Relaxed surfaces of Ba2W2N5 (C2/m)

Miller indices refer to the conventional cell with roughly a = 11.8 Å, b = 4.0 Å, c = 6.7 Å, beta = 100.4°. A slab's termination, or an adsorbate's site, needn't be the most stable one. Unless it was free, the lattice is the bulk crystal's, which may come from another functional.

A (001) slab (4 Ba, 10 N and 4 W atoms), relaxed in r2SCAN:
18
Lattice="3.9673 0 0 -1.9836 5.8286 0 0 0 27.2234" pbc="T T F"
N 0 1.547 7.977
Ba 0 5.55 8.291
W 0 1.886 9.716
N 1.984 2.133 10.127
N 0 3.848 10.4
N 0 0.094 10.489
W 1.984 4.024 10.963
Ba 1.984 0.719 12.47
N 1.984 3.883 12.738
N 0 0.735 14.485
Ba 0 3.899 14.753
W 0 0.594 16.26
N 1.984 4.524 16.734
N 1.984 0.77 16.823
N 0 2.485 17.097
W 1.984 2.732 17.508
Ba 0 4.897 18.932
N 1.984 3.071 19.246

A (111) slab (8 Ba, 20 N and 8 W atoms), relaxed in r2SCAN:
36
Lattice="6.1569 0 0 0.1319 7.7606 0 0 0 27.5385" pbc="T T F"
N 2.824 0.514 7.893
N 1.612 5.476 8.335
Ba 1.473 2.725 8.484
N 0.031 0.216 9.016
W 4.265 0.853 9.015
W 1.845 7.022 9.138
Ba 5.132 5.213 9.352
N 4.11 2.579 9.559
N 3.735 7.373 10.289
N 1.475 6.376 11.084
N 0.576 3.497 11.279
Ba 0.043 0.767 11.908
W 3.236 6.689 12.12
W 0.597 4.956 12.318
N 5.009 5.819 12.252
Ba 3.699 3.128 12.367
N 3.043 0.447 13.041
N 2.355 5.279 13.305
N 0.231 4.223 14.233
N 5.568 1.294 14.497
W 1.99 4.546 15.221
Ba 5.044 6.375 15.172
N 3.735 3.683 15.286
W 5.507 2.813 15.418
Ba 2.411 0.974 15.631
N 2.011 6.005 16.26
N 1.111 3.126 16.454
N 5.009 2.129 17.249
N 4.633 6.923 17.979
Ba 3.612 4.289 18.187
W 0.742 2.48 18.4
W 4.346 0.888 18.523
N 2.423 1.526 18.523
Ba 1.113 6.777 19.055
N 0.975 4.026 19.203
N 5.787 1.228 19.646

A (110) slab (6 Ba, 15 N and 6 W atoms), relaxed in r2SCAN:
27
Lattice="6.1569 0 0 -1.1463 6.5721 0 0 0 26.3822" pbc="T T F"
Ba 1.064 2.271 7.998
N 2.717 0.087 8.21
N 4.501 2.421 8.95
W 4.313 0.652 9.095
N 5.016 6.519 9.331
N 0.871 4.13 9.914
W 0.677 5.908 9.897
N 3.573 0.152 10.772
Ba 3.781 4.311 10.8
Ba 0.013 2.009 11.706
N 0.221 6.289 11.906
W 3.106 0.468 12.744
N 3.088 2.248 12.784
N 3.733 6.349 13.191
N -0.634 3.878 13.598
W -0.652 5.658 13.639
N 1.087 6.41 14.476
Ba 2.441 4.117 14.676
Ba 4.83 1.815 15.582
N 5.038 5.974 15.61
W 1.777 0.219 16.486
N 1.584 1.996 16.468
N 2.449 6.179 17.052
W 4.298 5.474 17.288
N 4.11 3.705 17.432
N -0.263 6.039 18.172
Ba 1.391 3.856 18.384
